Computed properties of CaZn2Al2Se6 (P1)

CaZn2Al2Se6 was built from Mg3Al2Se6 (R3; itself a constructed crystal) by replacing 33.3% of the Mg by Ca in an ordered pattern, then replacing Mg by Zn.

How was it computed?
The geometry is from r2SCAN (our DFT code, 500 eV cutoff). Single-point runs followed with the hybrid HSE06 (our DFT code). Values from PBEsol (our DFT code) follow a separate relaxation.

Computing times, on virtual CPUs of a shared AMD EPYC server
Method | k-points | One run
r2SCAN (our DFT code) | 4×4×4 | 2.1 min on 1 CPU
PBEsol (our DFT code) | 4×4×4 | 77 s on 1 CPU
r2SCAN+D3(BJ) (our DFT code) | 4×4×4 | 73 s on 1 CPU
MS1 (VASP) | 4×4×4 | not given
HSE06 (our DFT code) | 2×2×2 | 59 s on 1 CPU
DD-r2SCANH (our DFT code) | 2×2×2 | 92 s on 1 CPU
One run is the wall time to compute the 11-atom cell from scratch, at fixed geometry with those k-points, plus any analysis of its bands, orbitals and charges, which differs between methods. One run of DD-r2SCANH (our DFT code) leaves out the run for its permittivity.

Where are the atoms?
data_CaZn2Al2Se6
_symmetry_space_group_name_H-M 'P1'
_symmetry_Int_Tables_number 1
_cell_length_a 7.233
_cell_length_b 7.258
_cell_length_c 7.477
_cell_angle_alpha 117.28
_cell_angle_beta 90.14
_cell_angle_gamma 119.74
loop_
_atom_site_label
_atom_site_fract_x
_atom_site_fract_y
_atom_site_fract_z
Ca1 0.0298 0.3576 0.081
Zn1 0.3042 0.9786 0.973
Zn2 0.7034 0.6782 0.9909
Al1 0.809 0.669 0.4864
Al2 0.5068 0.0122 0.479
Se1 0.6581 0.3991 0.1122
Se2 0.4198 0.7768 0.1009
Se3 0.0648 0.043 0.1691
Se4 0.8231 0.0454 0.6286
Se5 0.1881 0.7652 0.5761
Se6 0.5618 0.4124 0.6092

What does the calculation predict?
Property | r2SCAN | HSE06 | PBEsol
Band gap (eV) | 2.41 | 2.84 | 1.83
Formation energy (eV/atom) | −1.111 | n/a | −0.905
Volume per atom (Å³) | 26.29 | n/a | 25.58
Mean static permittivity | 8.9 | n/a | 9.8
Bulk modulus (GPa) | n/a | n/a | 36

In r2SCAN the gap is nearly direct; the valence edge is mainly Se p.

What is known of its stability?
At 0 K, r2SCAN finds no imaginary vibration at the zone centre.